Relaxed surfaces of Ac5RuS4 (I4/m)

Miller indices refer to the conventional cell with roughly a = 9.7 Å, c = 6.2 Å. A slab's termination, or an adsorbate's site, needn't be the most stable one. Unless it was free, the lattice is the bulk crystal's, which may come from another functional.

A (001) slab (15 Ac, 3 Ru and 12 S atoms), relaxed in RPBE:
30
Lattice="9.8212 0 0 0 9.8212 0 0 0 21.9771" pbc="T T F"
S 6.824 0.949 7.816
S 0.949 2.997 7.816
S 8.873 6.824 7.816
S 2.997 8.873 7.816
Ac 0 0 7.973
Ac 3.986 2.124 7.974
Ac 7.697 3.986 7.974
Ac 2.124 5.836 7.974
Ac 5.836 7.697 7.974
Ru 4.911 4.911 8.163
Ru 0 0 10.989
Ac 7.058 0.933 10.989
S 3.985 1.881 10.989
Ac 0.933 2.763 10.989
S 7.941 3.985 10.989
Ac 4.911 4.911 10.989
S 1.881 5.836 10.989
Ac 8.888 7.058 10.989
S 5.836 7.941 10.989
Ac 2.763 8.888 10.989
Ru 4.911 4.911 13.814
Ac 0 0 14.004
Ac 3.986 2.124 14.003
Ac 7.697 3.986 14.003
Ac 2.124 5.836 14.003
Ac 5.836 7.697 14.003
S 6.824 0.949 14.162
S 0.949 2.997 14.162
S 8.873 6.824 14.162
S 2.997 8.873 14.162

A (001) slab with N added as an adsorbate (15 Ac, 1 N, 3 Ru and 12 S atoms), relaxed in RPBE with the first 20 atoms held:
31
Lattice="9.8212 0 0 0 9.8212 0 0 0 21.9771" pbc="T T F"
S 6.824 0.949 6.566
S 0.949 2.997 6.566
S 8.873 6.824 6.566
S 2.997 8.873 6.566
Ac 0 0 6.723
Ac 3.986 2.124 6.724
Ac 7.697 3.986 6.724
Ac 2.124 5.836 6.724
Ac 5.836 7.697 6.724
Ru 4.911 4.911 6.913
Ru 0 0 9.739
Ac 7.058 0.933 9.739
S 3.985 1.881 9.739
Ac 0.933 2.763 9.739
S 7.941 3.985 9.739
Ac 4.911 4.911 9.739
S 1.881 5.836 9.739
Ac 8.888 7.058 9.739
S 5.836 7.941 9.739
Ac 2.763 8.888 9.739
Ru 4.864 4.988 12.451
Ac 2.097 5.807 12.706
Ac 5.804 7.641 12.725
S 6.921 0.753 12.812
Ac 0.035 9.745 12.768
Ac 7.775 3.825 12.927
S 8.824 6.798 12.886
Ac 4.135 2.012 12.955
S 1.082 2.887 12.969
S 2.964 8.795 12.999
N 5.589 3.695 13.787
